Relaxed structures from a DFT study of these cases:
- bis(ethylcyclopentadienyl)ruthenium adsorbed on a full inhibitor layer of CF3COOH (bound by CF3COOH → C2O2F3* + ½ H2; 6.1 per nm²) on bare Cu(111)
- bis(ethylcyclopentadienyl)ruthenium adsorbed on a full inhibitor layer of CF3COOH (bound by CF3COOH → C2O2F3* + ½ H2; 6.1 per nm²), less one molecule per cell, on bare Cu(111)
- the reaction Ru(EtCp)2 → C14H17Ru* + H* (by C-H scission; Ru(EtCp)2 = bis(ethylcyclopentadienyl)ruthenium) at a full inhibitor layer of CF3COOH (bound by CF3COOH → C2O2F3* + ½ H2; 6.1 per nm²), less one molecule per cell, on bare Cu(111)
- the reaction Ru(EtCp)2 → Ru(EtCp)* + EtCp* (Ru(EtCp)2 = bis(ethylcyclopentadienyl)ruthenium) at a full inhibitor layer of CF3COOH (bound by CF3COOH → C2O2F3* + ½ H2; 6.1 per nm²), less one molecule per cell, on bare Cu(111)

They can include metastable forms and reference structures, such as a clean host or a free molecule. Learned potentials proposed many of the starting structures, and made any amorphous part.

A slab (C32Cu108F27H18O18Ru), relaxed in r2SCAN+rVV10 with the first 54 atoms held:
204
Lattice="13.0813 0 0 -6.5407 11.3288 0 0 0 32.5" pbc="T T F"
Cu 2.907 0 6
Cu 7.267 0 6
Cu 11.628 0 6
Cu 0.727 1.259 6
Cu 5.087 1.259 6
Cu 9.448 1.259 6
Cu -1.454 2.518 6
Cu 2.907 2.518 6
Cu 7.267 2.518 6
Cu 0.727 3.776 6
Cu 5.087 3.776 6
Cu 9.448 3.776 6
Cu -1.454 5.035 6
Cu 2.907 5.035 6
Cu 7.267 5.035 6
Cu -3.634 6.294 6
Cu 0.727 6.294 6
Cu 5.087 6.294 6
Cu -1.454 7.553 6
Cu 2.907 7.553 6
Cu 7.267 7.553 6
Cu -3.634 8.811 6
Cu 0.727 8.811 6
Cu 5.087 8.811 6
Cu -5.814 10.07 6
Cu -1.453 10.07 6
Cu 2.907 10.07 6
Cu 1.454 0 8.056
Cu 5.814 0 8.056
Cu 10.174 0 8.056
Cu -0.727 1.259 8.056
Cu 3.634 1.259 8.056
Cu 7.994 1.259 8.056
Cu 1.454 2.518 8.056
Cu 5.814 2.518 8.056
Cu 10.174 2.518 8.056
Cu -0.727 3.776 8.056
Cu 3.634 3.776 8.056
Cu 7.994 3.776 8.056
Cu -2.907 5.035 8.056
Cu 1.454 5.035 8.056
Cu 5.814 5.035 8.056
Cu -0.727 6.294 8.056
Cu 3.634 6.294 8.056
Cu 7.994 6.294 8.056
Cu -2.907 7.553 8.056
Cu 1.454 7.553 8.056
Cu 5.814 7.553 8.056
Cu -5.087 8.811 8.056
Cu -0.727 8.811 8.056
Cu 3.634 8.811 8.056
Cu -2.907 10.07 8.056
Cu 1.454 10.07 8.056
Cu 5.814 10.07 8.056
Cu 6.536 1.245 10.129
Cu 2.152 1.265 10.121
Cu 10.888 1.257 10.096
Cu -0.005 2.497 10.124
Cu 4.346 2.487 10.098
Cu 8.693 2.476 10.122
Cu 2.175 3.761 10.136
Cu 6.547 3.76 10.099
Cu 10.883 3.756 10.067
Cu -0.002 5.012 10.12
Cu 4.346 5.037 10.095
Cu 8.696 5.044 10.116
Cu -2.185 6.254 10.095
Cu 6.522 6.266 10.094
Cu -4.341 7.534 10.101
Cu 0.01 7.535 10.092
Cu 4.321 7.535 10.095
Cu -2.183 8.818 10.095
Cu 6.522 8.803 10.093
Cu -4.383 10.026 10.114
Cu 4.344 10.034 10.097
Cu 0 10.06 10.122
Cu -2.197 11.315 10.067
Cu 2.175 11.309 10.138
Cu 6.547 11.308 10.094
Cu 2.161 6.267 10.157
Cu 2.161 8.806 10.159
Cu 5.078 3.758 12.044
Cu 9.386 3.767 12.046
Cu -1.481 7.532 12.034
Cu 7.303 7.531 12.038
Cu -3.694 11.297 12.045
Cu 5.08 11.304 12.04
Cu 5.05 1.228 12.115
Cu 11.59 2.511 12.114
Cu -1.503 4.994 12.112
Cu 5.09 6.292 12.115
Cu 5.093 8.773 12.115
Cu -1.502 10.073 12.115
Cu 0.677 1.214 12.183
Cu 9.46 1.283 12.176
Cu 2.916 2.449 12.181
Cu 7.217 2.519 12.2
Cu 0.761 3.741 12.153
Cu 2.938 5.006 12.176
Cu 7.235 5.048 12.183
Cu 0.661 6.256 12.175
Cu 9.456 6.263 12.18
Cu 2.835 7.532 12.158
Cu -3.621 8.799 12.174
Cu 0.662 8.806 12.17
Cu 7.239 10.011 12.183
Cu 2.939 10.056 12.187
Cu 0.761 11.321 12.157
O -1.611 3.761 13.829
O 5.187 7.514 13.843
O -1.612 11.304 13.835
O 0.428 0.999 14.147
O 9.726 1.219 14.139
O 3.385 4.764 14.095
O -3.421 6.401 14.149
O 0.301 6.413 14.129
O -3.392 8.657 14.139
O 0.296 8.661 14.119
O 3.366 10.302 14.116
O 7.145 0.013 14.16
O 3.166 2.523 14.152
O 7.024 2.744 14.171
O 0.606 3.731 14.154
O 7.146 4.991 14.167
O 2.967 7.531 14.156
O 7.174 10.086 14.17
C -0.56 3.754 14.556
C 4.133 7.529 14.562
C -0.562 11.324 14.561
C 9.821 0.095 14.675
C 3.282 3.651 14.672
C 7.184 3.865 14.71
C -3.525 7.532 14.677
C 0.284 7.539 14.672
C -5.909 11.219 14.697
C 5.695 0.005 16.076
C -0.844 3.776 16.07
C -4.027 7.548 16.135
F 7.709 7.537 16.06
C 4.403 7.563 16.077
C 9.922 0.06 16.216
C 3.392 3.721 16.211
C 7.61 3.837 16.198
F 8.952 3.83 16.216
C 0.155 7.549 16.211
C -5.482 11.283 16.181
F -4.139 11.294 16.202
F 4.971 1.081 16.389
F 11.507 2.711 16.405
F -1.542 4.873 16.376
F 5.127 6.5 16.434
F 5.107 8.664 16.367
F -1.554 10.247 16.405
F 4.7 3.757 16.536
F -1.159 7.548 16.516
F 11.23 0.037 16.552
F 2.824 4.827 16.684
F 0.7 8.635 16.745
F 2.818 10.292 16.716
F 6.81 0.018 16.794
F 0.627 1.061 16.782
F 9.368 1.12 16.784
F 2.844 2.671 16.808
F 7.179 2.748 16.828
F 0.273 3.767 16.787
F -3.639 6.487 16.834
F 0.708 6.478 16.764
F 3.283 7.575 16.788
F -3.657 8.642 16.793
F 7.188 4.906 16.869
F -5.903 10.233 16.88
H 6.89 7.959 18.139
H -3.328 10.342 18.562
H -1.385 8.932 18.885
H 5.197 9.9 18.91
H -2.661 7.739 19.106
H 1.379 0.872 19.196
C 6.594 8.172 19.153
H 6.407 4.944 19.408
H 8.551 6.266 19.426
C -1.8 8.206 19.586
C 5.696 9.2 19.563
C -3.685 10.559 19.557
H -1.044 7.437 19.75
C 1.878 0.215 19.891
H 7.702 4.079 20.239
C 7.06 4.961 20.281
C 7.901 6.242 20.304
C 7.036 7.458 20.308
Ru -5.435 9.583 20.475
C -3.257 9.914 20.759
C -2.194 8.869 20.897
C 5.578 9.132 20.984
H 6.434 4.888 21.172
H 8.551 6.245 21.185
C 1.689 0.182 21.305
H -1.312 9.344 21.345
C 6.407 8.062 21.443
H -2.527 8.118 21.619
H 4.965 9.771 21.601
C -3.994 10.5 21.837
H 1.019 0.811 21.871
H 6.53 7.749 22.469
H -3.895 10.234 22.878

A slab (C32Cu108F27H18O18Ru), relaxed in r2SCAN+rVV10 with the first 54 atoms held:
204
Lattice="13.0813 0 0 -6.5407 11.3288 0 0 0 32.5" pbc="T T F"
Cu 2.907 0 6
Cu 7.267 0 6
Cu 11.628 0 6
Cu 0.727 1.259 6
Cu 5.087 1.259 6
Cu 9.448 1.259 6
Cu -1.454 2.518 6
Cu 2.907 2.518 6
Cu 7.267 2.518 6
Cu 0.727 3.776 6
Cu 5.087 3.776 6
Cu 9.448 3.776 6
Cu -1.454 5.035 6
Cu 2.907 5.035 6
Cu 7.267 5.035 6
Cu -3.634 6.294 6
Cu 0.727 6.294 6
Cu 5.087 6.294 6
Cu -1.454 7.553 6
Cu 2.907 7.553 6
Cu 7.267 7.553 6
Cu -3.634 8.811 6
Cu 0.727 8.811 6
Cu 5.087 8.811 6
Cu -5.814 10.07 6
Cu -1.453 10.07 6
Cu 2.907 10.07 6
Cu 1.454 0 8.056
Cu 5.814 0 8.056
Cu 10.174 0 8.056
Cu -0.727 1.259 8.056
Cu 3.634 1.259 8.056
Cu 7.994 1.259 8.056
Cu 1.454 2.518 8.056
Cu 5.814 2.518 8.056
Cu 10.174 2.518 8.056
Cu -0.727 3.776 8.056
Cu 3.634 3.776 8.056
Cu 7.994 3.776 8.056
Cu -2.907 5.035 8.056
Cu 1.454 5.035 8.056
Cu 5.814 5.035 8.056
Cu -0.727 6.294 8.056
Cu 3.634 6.294 8.056
Cu 7.994 6.294 8.056
Cu -2.907 7.553 8.056
Cu 1.454 7.553 8.056
Cu 5.814 7.553 8.056
Cu -5.087 8.811 8.056
Cu -0.727 8.811 8.056
Cu 3.634 8.811 8.056
Cu -2.907 10.07 8.056
Cu 1.454 10.07 8.056
Cu 5.814 10.07 8.056
Cu 6.536 1.244 10.128
Cu 2.15 1.254 10.107
Cu 10.887 1.26 10.097
Cu -0.006 2.497 10.123
Cu 4.356 2.497 10.113
Cu 8.688 2.476 10.123
Cu 2.176 3.755 10.122
Cu 6.527 3.762 10.13
Cu 10.884 3.755 10.069
Cu -0.002 5.013 10.12
Cu 4.357 5.035 10.095
Cu 8.697 5.04 10.112
Cu -2.183 6.252 10.096
Cu 2.159 6.27 10.148
Cu 6.528 6.267 10.089
Cu -4.338 7.531 10.101
Cu 0.009 7.537 10.092
Cu 4.32 7.538 10.09
Cu -2.182 8.818 10.095
Cu 6.521 8.802 10.092
Cu -4.384 10.02 10.11
Cu 4.341 10.036 10.098
Cu 0.001 10.059 10.123
Cu -2.195 11.317 10.066
Cu 2.177 11.308 10.139
Cu 6.544 11.305 10.091
Cu 2.164 8.804 10.165
Cu 9.389 3.764 12.044
Cu -1.475 7.531 12.034
Cu 7.311 7.537 12.037
Cu -3.695 11.283 12.036
Cu 5.075 11.306 12.039
Cu 5.048 1.222 12.112
Cu 2.892 2.413 12.148
Cu 11.594 2.515 12.12
Cu 0.778 3.745 12.147
Cu 5.05 3.782 12.124
Cu -1.497 4.991 12.117
Cu 2.918 5.02 12.138
Cu 5.104 6.321 12.092
Cu 5.09 8.786 12.115
Cu -1.496 10.07 12.118
Cu 0.666 1.212 12.173
Cu 9.461 1.28 12.179
Cu 7.209 2.522 12.2
Cu 7.248 5.057 12.177
Cu -3.615 6.262 12.178
Cu 0.663 6.257 12.18
Cu 2.844 7.513 12.17
Cu -3.617 8.796 12.174
Cu 0.671 8.804 12.172
Cu 2.938 10.045 12.196
Cu 7.238 10.013 12.18
Cu 0.764 11.323 12.153
O -1.548 3.751 13.836
O 5.224 7.512 13.845
O -1.599 11.309 13.844
O 3.993 4.45 13.913
O 0.391 1.014 14.141
O 9.76 1.182 14.133
O 3.115 2.396 14.146
O -3.382 6.404 14.148
O 0.278 6.428 14.139
O -3.384 8.659 14.139
O 0.357 8.673 14.128
O 3.33 10.259 14.138
O 7.161 0.029 14.154
O 7.008 2.759 14.172
O 0.672 3.762 14.152
O 7.209 5 14.157
O 3.01 7.384 14.179
O 7.188 10.107 14.166
C 5.997 0.01 14.561
C 3.52 3.478 14.589
C -0.494 3.767 14.558
C 4.179 7.477 14.573
C 9.831 0.062 14.681
C 7.214 3.877 14.704
C -3.495 7.532 14.677
C 0.309 7.554 14.682
C -5.91 11.242 14.69
C 5.727 0.03 16.078
C 3.485 3.73 16.111
C -0.78 3.799 16.071
C -3.976 7.545 16.142
F 7.761 7.536 16.094
C 4.46 7.572 16.085
F -4.098 11.317 16.134
C 9.964 0.059 16.222
C 7.658 3.844 16.186
F 9 3.823 16.187
C 0.212 7.576 16.225
C -5.442 11.309 16.16
F 5.146 8.694 16.33
F 5 1.109 16.389
F -1.512 2.737 16.412
F -1.481 4.899 16.366
F 2.866 4.887 16.358
F -1.516 10.273 16.421
F 11.281 0.053 16.528
F 5.205 6.534 16.474
F 4.744 3.826 16.57
F -1.092 7.588 16.571
F 0.781 8.664 16.73
F 6.847 0.053 16.787
F 0.691 1.083 16.781
F 9.418 1.132 16.775
F 2.87 2.762 16.772
F 7.223 2.76 16.822
F 0.333 3.798 16.793
F -3.573 6.484 16.833
F 0.774 6.506 16.773
F 3.346 7.588 16.804
F -3.592 8.638 16.795
F 2.877 10.303 16.761
F 7.255 4.917 16.861
F -5.841 10.256 16.869
H 6.834 8.115 18.134
H -3.37 10.441 18.273
H -2.412 7.94 19.03
H -0.487 9.551 19.038
H 5.414 10.197 19.078
C 6.633 8.324 19.171
H 6.165 5.156 19.255
H 8.444 6.249 19.276
C -3.494 10.495 19.342
H 1.816 1.013 19.607
H 0.015 7.95 19.588
C 5.882 9.428 19.674
C -0.61 8.812 19.831
C 2.329 0.173 20.05
H 7.392 4.112 19.975
C -2.078 8.398 19.964
C 6.847 5.049 20.099
C 7.814 6.235 20.17
C 7.079 7.53 20.272
C -2.954 9.564 20.285
Ru -5.151 9.557 20.44
H -2.185 7.639 20.745
H -0.242 9.25 20.761
H 6.249 4.98 21.01
H 8.482 6.121 21.028
C 5.859 9.325 21.098
C -4.124 11.204 21.443
C 6.598 8.159 21.465
C -3.348 10.012 21.587
H 5.364 10.004 21.775
H 1.986 0.454 22.245
H 6.76 7.801 22.471
H -3.091 9.53 22.518

A slab (C32Cu108F27H18O18Ru), relaxed in r2SCAN+rVV10 with the first 54 atoms held:
204
Lattice="13.0813 0 0 -6.5407 11.3288 0 0 0 32.5" pbc="T T F"
Cu 2.907 0 6
Cu 7.267 0 6
Cu 11.628 0 6
Cu 0.727 1.259 6
Cu 5.087 1.259 6
Cu 9.448 1.259 6
Cu -1.454 2.518 6
Cu 2.907 2.518 6
Cu 7.267 2.518 6
Cu 0.727 3.776 6
Cu 5.087 3.776 6
Cu 9.448 3.776 6
Cu -1.454 5.035 6
Cu 2.907 5.035 6
Cu 7.267 5.035 6
Cu -3.634 6.294 6
Cu 0.727 6.294 6
Cu 5.087 6.294 6
Cu -1.454 7.553 6
Cu 2.907 7.553 6
Cu 7.267 7.553 6
Cu -3.634 8.811 6
Cu 0.727 8.811 6
Cu 5.087 8.811 6
Cu -5.814 10.07 6
Cu -1.453 10.07 6
Cu 2.907 10.07 6
Cu 1.454 0 8.056
Cu 5.814 0 8.056
Cu 10.174 0 8.056
Cu -0.727 1.259 8.056
Cu 3.634 1.259 8.056
Cu 7.994 1.259 8.056
Cu 1.454 2.518 8.056
Cu 5.814 2.518 8.056
Cu 10.174 2.518 8.056
Cu -0.727 3.776 8.056
Cu 3.634 3.776 8.056
Cu 7.994 3.776 8.056
Cu -2.907 5.035 8.056
Cu 1.454 5.035 8.056
Cu 5.814 5.035 8.056
Cu -0.727 6.294 8.056
Cu 3.634 6.294 8.056
Cu 7.994 6.294 8.056
Cu -2.907 7.553 8.056
Cu 1.454 7.553 8.056
Cu 5.814 7.553 8.056
Cu -5.087 8.811 8.056
Cu -0.727 8.811 8.056
Cu 3.634 8.811 8.056
Cu -2.907 10.07 8.056
Cu 1.454 10.07 8.056
Cu 5.814 10.07 8.056
Cu 6.538 1.245 10.129
Cu 10.917 1.228 10.122
Cu 2.14 1.262 10.116
Cu -0.012 2.494 10.115
Cu 4.343 2.48 10.099
Cu 8.701 2.478 10.104
Cu 10.884 3.748 10.062
Cu 2.177 3.761 10.133
Cu 6.551 3.757 10.102
Cu -0.002 5.016 10.115
Cu 4.344 5.036 10.094
Cu 8.695 5.052 10.119
Cu -2.189 6.256 10.097
Cu 6.522 6.261 10.091
Cu -4.339 7.537 10.107
Cu 0.01 7.539 10.094
Cu 4.321 7.545 10.096
Cu -2.193 8.821 10.103
Cu 2.167 8.804 10.149
Cu 6.516 8.801 10.082
Cu -4.393 10.027 10.11
Cu 0 10.057 10.123
Cu 4.377 10.061 10.118
Cu -2.198 11.315 10.068
Cu 2.184 11.309 10.109
Cu 6.518 11.308 10.118
Cu 2.162 6.266 10.164
Cu 5.08 3.751 12.036
Cu 9.387 3.779 12.031
Cu -1.486 7.539 12.034
Cu 7.297 7.525 12.03
Cu -3.701 11.296 12.034
Cu 0.647 1.213 12.146
Cu 5.06 1.221 12.119
Cu 9.464 1.295 12.102
Cu 11.586 2.539 12.092
Cu 0.754 3.74 12.136
Cu -1.508 5.01 12.105
Cu 5.087 6.275 12.107
Cu 5.093 8.749 12.101
Cu 7.223 10.01 12.127
Cu -1.502 10.072 12.119
Cu 2.961 10.052 12.1
Cu 0.781 11.316 12.141
Cu 2.917 2.442 12.178
Cu 7.225 2.52 12.197
Cu 2.937 4.998 12.189
Cu 7.235 5.045 12.201
Cu 0.661 6.257 12.178
Cu 9.452 6.277 12.208
Cu 2.842 7.527 12.17
Cu -3.631 8.804 12.206
Cu 0.664 8.8 12.18
O -1.614 3.795 13.864
O 5.22 7.513 13.865
O -1.536 11.305 13.868
O 9.87 1.207 14.028
O 3.492 10.282 13.968
O 0.379 1.001 14.112
O 0.614 3.723 14.147
O 3.364 4.747 14.133
O 0.315 6.404 14.15
O 7.003 10.076 14.103
O 3.159 2.5 14.161
O 7.161 2.713 14.187
O 7.164 4.966 14.21
O -3.438 6.429 14.199
O 2.999 7.529 14.192
O -3.554 8.682 14.202
O 0.348 8.654 14.159
O 0.689 11.326 14.165
C 9.95 0.069 14.524
C -0.549 3.766 14.554
C 4.17 7.511 14.582
C -5.987 11.204 14.625
C -0.477 11.307 14.572
C 3.283 3.625 14.687
C 7.262 3.836 14.732
C -3.59 7.55 14.735
C 0.324 7.527 14.697
C -0.792 3.765 16.07
C 4.452 7.483 16.097
C -5.446 11.212 16.071
F -4.126 11.262 16.05
C -0.752 11.287 16.087
C 3.453 11.323 16.054
C 3.435 3.661 16.224
C 7.68 3.796 16.222
C -3.993 7.533 16.23
C 0.225 7.515 16.239
F 9.027 3.795 16.267
F 7.745 7.521 16.283
F 5.063 1.024 16.436
F -1.512 2.664 16.41
F 5.158 6.402 16.418
F 5.178 8.565 16.443
F -1.449 10.194 16.41
F 4.804 11.264 16.42
F 4.748 3.677 16.527
F -1.491 4.825 16.454
F 2.898 10.223 16.53
F -1.075 7.52 16.591
F 9.485 1.043 16.671
F 2.885 4.755 16.749
F 0.664 0.995 16.77
F 2.891 2.598 16.818
F 7.261 2.689 16.84
F 0.342 3.723 16.771
F 0.784 6.427 16.765
F 3.339 7.496 16.827
F 0.799 8.586 16.788
F -5.837 10.166 16.792
F 0.373 11.297 16.808
F 7.246 4.844 16.916
F -3.548 6.457 16.875
F -3.568 8.614 16.89
Cu 12.105 0.813 18.258
H 4.518 9.734 18.474
H -0.244 2.71 18.784
H 10.148 3.132 18.77
H 2.108 10.884 18.84
H 6.709 8.873 18.915
C 4.119 10.079 19.417
C -0.95 2.426 19.571
C 10.738 2.816 19.618
H -5.833 10.428 19.56
C 2.826 10.653 19.611
C 7.068 9.378 19.812
H -5.055 8.927 20.075
Ru 10.87 0.727 20.393
C 4.754 9.913 20.694
C -0.566 2.1 20.924
C 10.308 2.751 20.968
C 6.074 9.262 20.959
C 2.648 10.847 21.012
H 0.422 1.789 21.227
H 5.89 8.201 21.168
H 9.318 2.995 21.323
H 1.772 11.264 21.484
C 3.831 10.393 21.676
C 11.403 2.317 21.788
H 6.497 9.684 21.876
H 4.002 10.4 22.743
C 11.385 2.212 23.281
H 12.495 0.356 23.423
H 10.411 1.827 23.597
H 0.401 1.797 23.658
H -1.626 3.226 23.693
C -0.577 1.356 23.858
H -0.68 1.262 24.94

A slab (C18Cu108F27O18), relaxed in r2SCAN+rVV10 with the first 54 atoms held:
171
Lattice="13.0813 0 0 -6.5407 11.3288 0 0 0 25" pbc="T T F"
Cu 2.907 0 6
Cu 7.267 0 6
Cu 11.628 0 6
Cu 0.727 1.259 6
Cu 5.087 1.259 6
Cu 9.448 1.259 6
Cu -1.454 2.518 6
Cu 2.907 2.518 6
Cu 7.267 2.518 6
Cu 0.727 3.776 6
Cu 5.087 3.776 6
Cu 9.448 3.776 6
Cu -1.454 5.035 6
Cu 2.907 5.035 6
Cu 7.267 5.035 6
Cu -3.634 6.294 6
Cu 0.727 6.294 6
Cu 5.087 6.294 6
Cu -1.454 7.553 6
Cu 2.907 7.553 6
Cu 7.267 7.553 6
Cu -3.634 8.811 6
Cu 0.727 8.811 6
Cu 5.087 8.811 6
Cu -5.814 10.07 6
Cu -1.453 10.07 6
Cu 2.907 10.07 6
Cu 1.454 0 8.056
Cu 5.814 0 8.056
Cu 10.174 0 8.056
Cu -0.727 1.259 8.056
Cu 3.634 1.259 8.056
Cu 7.994 1.259 8.056
Cu 1.454 2.518 8.056
Cu 5.814 2.518 8.056
Cu 10.174 2.518 8.056
Cu -0.727 3.776 8.056
Cu 3.634 3.776 8.056
Cu 7.994 3.776 8.056
Cu -2.907 5.035 8.056
Cu 1.454 5.035 8.056
Cu 5.814 5.035 8.056
Cu -0.727 6.294 8.056
Cu 3.634 6.294 8.056
Cu 7.994 6.294 8.056
Cu -2.907 7.553 8.056
Cu 1.454 7.553 8.056
Cu 5.814 7.553 8.056
Cu -5.087 8.811 8.056
Cu -0.727 8.811 8.056
Cu 3.634 8.811 8.056
Cu -2.907 10.07 8.056
Cu 1.454 10.07 8.056
Cu 5.814 10.07 8.056
Cu 6.515 1.233 10.113
Cu 10.924 1.233 10.122
Cu 2.161 1.275 10.098
Cu 4.356 2.523 10.095
Cu 8.709 2.49 10.059
Cu 6.495 3.745 10.078
Cu -2.166 3.75 10.103
Cu 2.15 3.769 10.085
Cu -0.027 5.007 10.113
Cu 4.349 5.003 10.092
Cu 8.709 5.015 10.063
Cu -2.163 6.287 10.109
Cu 2.189 6.281 10.111
Cu 6.519 6.28 10.076
Cu 4.349 7.539 10.14
Cu 8.704 7.539 10.061
Cu -0.01 7.559 10.106
Cu -2.165 8.814 10.106
Cu 6.513 8.8 10.148
Cu -4.385 10.065 10.072
Cu -2.175 11.327 10.088
Cu 2.167 11.287 10.104
Cu -0.019 2.498 10.175
Cu 2.171 8.795 10.171
Cu 4.347 10.049 10.171
Cu -0.006 10.059 10.16
Cu 6.545 11.3 10.15
Cu 2.889 0.014 12.037
Cu 9.444 1.263 12.045
Cu 7.318 4.953 12.027
Cu -3.635 8.802 12.026
Cu 5.052 1.341 12.116
Cu 2.912 2.534 12.077
Cu 7.292 2.496 12.058
Cu 9.42 3.744 12.051
Cu 2.891 5.008 12.092
Cu 5.057 6.243 12.085
Cu 0.687 6.281 12.053
Cu 9.425 6.261 12.051
Cu 7.276 7.477 12.098
Cu 7.244 0.023 12.175
Cu 0.764 1.264 12.189
Cu 11.573 2.502 12.242
Cu 0.679 3.803 12.185
Cu -1.508 5.032 12.179
Cu 2.872 7.488 12.195
Cu -1.514 7.551 12.17
Cu 0.684 8.79 12.197
Cu 5.078 8.752 12.227
Cu -5.766 9.998 12.203
Cu -1.517 10.109 12.18
Cu 2.883 10.076 12.207
Cu 5.113 11.309 12.178
O 5.957 5.088 13.471
O 3.195 3.926 13.825
O 7.675 7.312 14.041
O 7.447 0.257 14.143
O 4.745 1.374 14.066
O -1.744 4.929 14.13
O -1.495 7.639 14.139
O -5.087 9.535 14.111
O -1.799 10.451 14.119
O 5.453 11.253 14.091
O 0.855 1.053 14.16
O 11.316 2.683 14.238
O 0.98 3.907 14.219
O 3.053 7.316 14.167
O 4.988 8.47 14.21
O 0.541 8.603 14.152
O 2.839 10.446 14.159
C 4.789 0.258 14.637
F 7.001 2.905 14.586
C 2.165 3.805 14.556
C 8.016 8.38 14.601
C -0.088 0.398 14.665
C -1.783 3.834 14.731
C 6.098 5.064 14.727
C 4.004 7.907 14.727
C -0.439 8.031 14.681
C 1.96 11.162 14.677
F 8.394 4.505 15.024
C 7.147 4.065 15.243
O 5.459 5.747 15.533
C 2.429 3.476 16.046
C -4.51 8.232 16.041
C 8.746 0.324 16.132
C -0.028 0.123 16.187
C 4.89 0.29 16.181
F 0.247 6.37 16.152
F -4.02 7.008 16.22
C -0.242 7.631 16.16
F 8.351 1.593 16.261
F 3.745 3.183 16.261
C -1.842 3.937 16.278
C 3.896 7.995 16.274
F -3.548 9.122 16.265
F 10.03 0.269 16.455
F 1.712 2.487 16.499
F 6.999 3.849 16.549
F 5.799 10.375 16.501
F 5.684 1.285 16.591
F 3.267 9.087 16.649
F -5.317 11.249 16.595
F 3.679 0.49 16.716
F -2.36 5.098 16.666
F -1.17 10.474 16.657
F 10.505 2.96 16.805
F -0.602 3.847 16.783
F 2.192 4.565 16.828
F 3.154 6.941 16.768
F 0.649 8.402 16.778
F -0.525 1.164 16.866
F -1.366 7.638 16.86
F 5.067 7.939 16.897
F 7.604 8.419 16.947
Cu 4.456 5.174 17.016
F 1.504 10.926 17.009
